Relaxed structures: P21/c SrNb2O6(010) on P4/nmm CaHBr(001)

1 cell of SrNb2O6(010) on 6 of CaHBr(001), with [100] along [100]; the film is strained by +4.7% and −0.1% in the plane and −2.1% along its normal. The learned potential PET-MAD placed the film on the substrate, for up to three pairs of terminations. DFT then relaxed up to 6 Å on each side of the interface, with the rest of the substrate held and the rest of the film rigid, and the same atoms of each slab alone.

The interface (36 Br, 36 Ca, 36 H, 28 Nb, 84 O and 14 Sr atoms), relaxed in r2SCAN+rVV10:
234
Lattice="7.681 0 0 0 11.5215 0 0 0 56" pbc="T T F"
Br 1.919 0.004 7.304
Br 5.759 0.004 7.304
Br 1.919 3.845 7.304
Br 5.759 3.845 7.304
Br 1.919 7.685 7.304
Br 5.759 7.685 7.304
Ca 3.839 1.923 8.661
Ca 7.68 1.923 8.661
Ca 3.839 5.763 8.661
Ca 7.68 5.763 8.661
Ca 3.839 9.604 8.661
Ca 7.68 9.604 8.661
H -0.001 0.002 9.948
H 3.84 0.002 9.948
H 1.914 1.922 9.947
H 5.754 1.922 9.947
H -0.001 3.843 9.948
H 3.84 3.843 9.948
H 1.914 5.762 9.947
H 5.754 5.762 9.947
H -0.001 7.683 9.948
H 3.84 7.683 9.948
H 1.914 9.603 9.947
H 5.754 9.603 9.947
Ca 1.914 0.002 11.242
Ca 5.755 0.002 11.242
Ca 1.914 3.843 11.242
Ca 5.755 3.843 11.242
Ca 1.914 7.683 11.242
Ca 5.755 7.683 11.242
Br 0 1.92 12.542
Br 3.841 1.92 12.542
Br 0 5.761 12.542
Br 3.841 5.761 12.542
Br 0 9.601 12.542
Br 3.841 9.601 12.542
Br 1.92 0 15.213
Br 5.761 0 15.213
Br 1.92 3.841 15.213
Br 5.761 3.841 15.213
Br 1.92 7.681 15.213
Br 5.761 7.681 15.213
Ca 0 1.92 16.525
Ca 3.841 1.92 16.525
Ca 0 5.761 16.525
Ca 3.841 5.761 16.525
Ca 0 9.601 16.525
Ca 3.841 9.601 16.525
H 0 0 17.817
H 3.841 0 17.817
H 1.92 1.92 17.817
H 5.761 1.92 17.817
H 0 3.841 17.817
H 3.841 3.841 17.817
H 1.92 5.761 17.817
H 5.761 5.761 17.817
H 0 7.681 17.817
H 3.841 7.681 17.817
H 1.92 9.601 17.817
H 5.761 9.601 17.817
Ca 1.92 0 19.11
Ca 5.761 0 19.11
Ca 1.92 3.841 19.11
Ca 5.761 3.841 19.11
Ca 1.92 7.681 19.11
Ca 5.761 7.681 19.11
Br 0 1.92 20.422
Br 3.841 1.92 20.422
Br 0 5.761 20.422
Br 3.841 5.761 20.422
Br 0 9.601 20.422
Br 3.841 9.601 20.422
Br 1.92 0 23.093
Br 5.761 0 23.093
Br 1.92 3.841 23.093
Br 5.761 3.841 23.093
Br 1.92 7.681 23.093
Br 5.761 7.681 23.093
Ca 0 5.74 24.309
Ca 3.841 5.74 24.307
Ca 0 9.65 24.438
Ca 3.841 9.65 24.369
Ca 0.001 1.908 24.456
Ca 3.841 1.904 24.47
H 0 7.626 25.594
H 3.841 7.662 25.607
H 0.001 0.014 25.737
H 1.915 1.922 25.687
H 5.768 1.922 25.686
H 0.001 3.899 25.682
H 3.841 3.9 25.671
H 1.926 5.743 25.664
H 5.757 5.743 25.664
H 1.958 9.635 25.668
H 5.725 9.634 25.668
H 3.841 11.501 25.745
Ca 1.936 7.68 26.79
Ca 5.747 7.68 26.791
Ca 1.925 3.843 26.959
Ca 5.759 3.843 26.958
Ca 1.932 0.035 27.119
Ca 5.752 0.035 27.119
Br 0.001 9.477 28.027
Br 3.843 1.995 28.111
Br 0.002 2.009 28.179
Br 0.001 5.827 28.338
Br 3.842 5.843 28.337
Br 3.841 9.477 28.31
O 2.035 0.293 30.151
O 5.655 0.292 30.152
O 2.21 3.435 30.483
O 5.481 3.433 30.491
O 0.004 9.942 30.835
Sr 0.009 6.789 31.337
Nb 1.869 10.261 31.314
Nb 5.813 10.261 31.314
Nb 1.96 1.917 31.359
Nb 5.737 1.916 31.365
O 0.007 1.744 31.462
Sr 3.843 5.18 31.487
O 3.844 10.083 31.516
O 3.845 1.603 31.962
O 1.762 8.347 31.987
O 5.925 8.343 31.979
O 1.686 5.617 32.706
O 6.013 5.61 32.704
O 1.653 11.31 32.748
O 6.036 11.313 32.746
O 1.673 2.74 33.242
O 6.02 2.727 33.251
O 3.853 7.29 33.296
Nb 2.053 7.641 33.837
Nb 5.711 7.65 33.844
O 3.851 4.387 33.896
Sr 3.843 11.295 33.909
O 0.005 7.573 33.989
Nb 5.776 4.376 34.14
Sr 0.008 0.912 34.208
Nb 1.817 4.381 34.156
O 0.003 4.49 34.778
O 2.307 9.222 34.8
O 5.397 9.237 34.776
O 2.13 6.254 35.207
O 5.558 6.263 35.203
O 2.176 0.552 35.531
O 5.505 0.559 35.538
O 2.303 3.495 35.993
O 5.415 3.512 36.02
O 7.676 10.332 35.968
O 0.004 1.844 36.627
Sr 0.003 6.536 36.585
Nb 1.766 10.126 36.613
Nb 5.737 10.119 36.641
Nb 2.083 1.865 36.904
Nb 5.794 1.88 36.878
Sr 3.845 5.459 36.933
O 3.843 10.156 36.888
O 1.546 8.498 37.522
O 6.115 8.483 37.495
O 3.852 1.661 37.552
O 1.673 11.446 37.984
O 6.025 11.437 37.982
O 1.675 5.687 38.272
O 6.023 5.677 38.272
O 1.539 2.742 38.726
O 3.852 7.426 38.699
O 6.119 2.722 38.756
Nb 2.083 7.625 39.349
Sr 3.845 11.222 39.321
O 3.844 4.389 39.363
Nb 5.791 7.64 39.375
Nb 1.765 4.366 39.641
Nb 5.737 4.357 39.612
O 0.004 7.602 39.624
Sr 0.003 0.776 39.667
O 5.412 9.273 40.233
O 7.676 4.576 40.286
O 2.304 9.254 40.262
O 2.178 6.311 40.721
O 5.502 6.321 40.715
O 2.176 0.552 41.003
O 5.505 0.559 41.01
O 7.676 10.332 41.439
O 2.303 3.495 41.465
O 5.415 3.512 41.492
O 0.004 1.844 42.099
Sr 0.003 6.536 42.057
Nb 1.766 10.126 42.085
Nb 5.737 10.119 42.112
Nb 5.794 1.88 42.349
Nb 2.083 1.865 42.376
Sr 3.845 5.459 42.405
O 3.843 10.156 42.359
O 3.852 1.661 43.024
O 1.546 8.498 42.994
O 6.115 8.483 42.967
O 1.673 11.446 43.456
O 6.025 11.437 43.454
O 1.714 5.716 43.778
O 5.978 5.705 43.777
O 1.531 2.769 44.189
O 6.139 2.753 44.212
O 3.846 7.464 44.186
Nb 2.041 7.61 44.824
Nb 5.748 7.622 44.838
Sr 3.843 11.11 44.794
O 3.846 4.427 45.018
Sr 0.009 0.743 45.093
Nb 5.82 4.339 45.141
O 7.677 7.581 45.072
Nb 1.791 4.344 45.152
O 7.676 4.693 45.706
O 2.182 9.257 45.709
O 5.506 9.271 45.7
O 2.23 0.791 46.257
O 5.475 0.785 46.261
O 2.169 6.389 46.283
O 5.508 6.397 46.282
O 2.096 3.643 47.012
O 5.594 3.647 47.023
O 0.005 10.405 46.974
Sr 0.005 6.867 47.453
O 3.842 10.201 47.519
Sr 3.84 5.172 47.594
Nb 1.884 10.058 47.619
Nb 5.804 10.065 47.616
O 0.007 1.97 47.736
Nb 2.012 1.738 47.764
Nb 5.709 1.741 47.761
O 3.846 2.128 48.423
O 1.594 8.535 48.471
O 6.098 8.541 48.465
O 1.813 0.114 48.786
O 5.878 0.114 48.789

The strained slab of P21/c SrNb2O6(010) alone (28 Nb, 84 O and 14 Sr atoms), relaxed in r2SCAN+rVV10:
126
Lattice="7.681 0 0 0 11.5215 0 0 0 32" pbc="T T F"
O 2.041 0.407 6.698
O 5.656 0.406 6.699
O 2.257 3.496 7.04
O 5.446 3.495 7.049
O 0.009 9.914 7.058
O 3.848 10.043 7.701
Nb 1.861 10.299 7.705
Nb 5.841 10.297 7.704
Nb 1.974 1.97 7.887
Nb 5.733 1.968 7.892
Sr 0.013 6.84 7.89
O 0.011 1.813 7.992
Sr 3.847 5.192 8.05
O 3.849 1.631 8.536
O 1.741 8.406 8.494
O 5.953 8.4 8.484
O 1.687 5.657 9.219
O 6.02 5.651 9.219
O 1.656 11.25 9.213
O 6.045 11.25 9.21
O 1.663 2.773 9.796
O 6.037 2.76 9.806
O 3.855 7.349 9.775
Nb 2.053 7.69 10.343
Nb 5.707 7.696 10.349
O 3.856 4.435 10.413
Sr 3.849 11.308 10.403
O 0.009 7.61 10.484
Sr 0.012 0.894 10.697
Nb 1.819 4.417 10.679
Nb 5.791 4.41 10.664
O 0.007 4.561 11.31
O 2.314 9.268 11.308
O 5.397 9.281 11.283
O 2.142 6.312 11.715
O 5.554 6.32 11.712
O 2.181 0.59 12.038
O 5.51 0.597 12.044
O 2.308 3.533 12.499
O 5.42 3.55 12.527
O 0 10.37 12.474
O 0.009 1.882 13.133
Sr 0.008 6.574 13.091
Nb 1.771 10.164 13.12
Nb 5.741 10.157 13.147
Nb 2.088 1.903 13.41
Nb 5.799 1.918 13.384
Sr 3.85 5.497 13.44
O 3.848 10.194 13.394
O 1.55 8.536 14.028
O 6.12 8.521 14.002
O 3.857 1.699 14.059
O 1.678 11.484 14.49
O 6.03 11.475 14.489
O 1.68 5.725 14.778
O 6.028 5.715 14.778
O 1.544 2.78 15.233
O 3.857 7.464 15.205
O 6.124 2.76 15.263
Sr 3.85 11.26 15.828
O 3.849 4.427 15.87
Nb 2.088 7.663 15.856
Nb 5.796 7.678 15.882
Nb 1.77 4.404 16.148
Nb 5.742 4.395 16.118
O 0.009 7.64 16.131
Sr 0.008 0.814 16.174
O 5.416 9.311 16.74
O 0 4.614 16.793
O 2.309 9.292 16.769
O 2.183 6.349 17.228
O 5.507 6.358 17.222
O 2.181 0.59 17.51
O 5.51 0.597 17.516
O 0 10.37 17.946
O 2.308 3.533 17.971
O 5.42 3.55 17.998
O 0.009 1.882 18.605
Sr 0.008 6.574 18.563
Nb 1.771 10.164 18.592
Nb 5.741 10.157 18.619
Nb 2.088 1.903 18.882
Nb 5.799 1.918 18.856
Sr 3.85 5.497 18.912
O 3.848 10.194 18.866
O 3.857 1.699 19.53
O 1.55 8.536 19.5
O 6.12 8.521 19.473
O 1.678 11.484 19.962
O 6.03 11.475 19.961
O 5.983 5.743 20.284
O 1.719 5.754 20.284
O 1.536 2.807 20.696
O 6.144 2.791 20.719
O 3.851 7.502 20.692
Nb 2.046 7.648 21.33
Nb 5.753 7.66 21.345
Sr 3.848 11.149 21.301
O 3.85 4.465 21.524
Sr 0.013 0.781 21.6
Nb 5.825 4.377 21.648
O 0.001 7.619 21.579
Nb 1.796 4.382 21.658
O 0 4.731 22.213
O 2.187 9.295 22.215
O 5.511 9.309 22.207
O 2.235 0.829 22.764
O 5.48 0.823 22.768
O 2.174 6.427 22.79
O 5.513 6.435 22.789
O 2.101 3.681 23.519
O 5.599 3.685 23.529
O 0.01 10.443 23.481
Sr 0.01 6.905 23.96
O 3.847 10.239 24.025
Sr 3.845 5.21 24.1
Nb 1.889 10.096 24.126
Nb 5.809 10.103 24.123
O 0.012 2.008 24.242
Nb 2.017 1.776 24.271
Nb 5.714 1.779 24.268
O 3.85 2.166 24.93
O 1.599 8.573 24.978
O 6.102 8.579 24.971
O 1.818 0.152 25.293
O 5.883 0.152 25.295
